Relaxed structures from a DFT study of gaseous Re(O)H; name: hydridooxorhenium

They can include metastable forms and fragments. An ion may have rearranged or come apart. Learned potentials proposed many of the starting structures.

The neutral form of Re(O)H (1 H, 1 O and 1 Re atoms, triplet), relaxed in ωB97X-D3(BJ):
3
pbc="F F F"
Re -0.372 0.323 -0.318
O -0.591 -1.305 -0.136
H 0.963 0.982 0.454

The cation of Re(O)H (1 H, 1 O and 1 Re atoms, charge +1, doublet), relaxed in ωB97X-D3(BJ):
3
pbc="F F F"
Re -0.412 0.379 -0.44
O -0.461 -1.171 -0.031
H 0.873 0.791 0.472

The anion of Re(O)H (1 H, 1 O and 1 Re atoms, charge -1, quartet), relaxed in ωB97X-D3(BJ):
3
pbc="F F F"
Re -0.375 0.285 -0.283
O -0.571 -1.424 -0.111
H 0.945 1.139 0.394
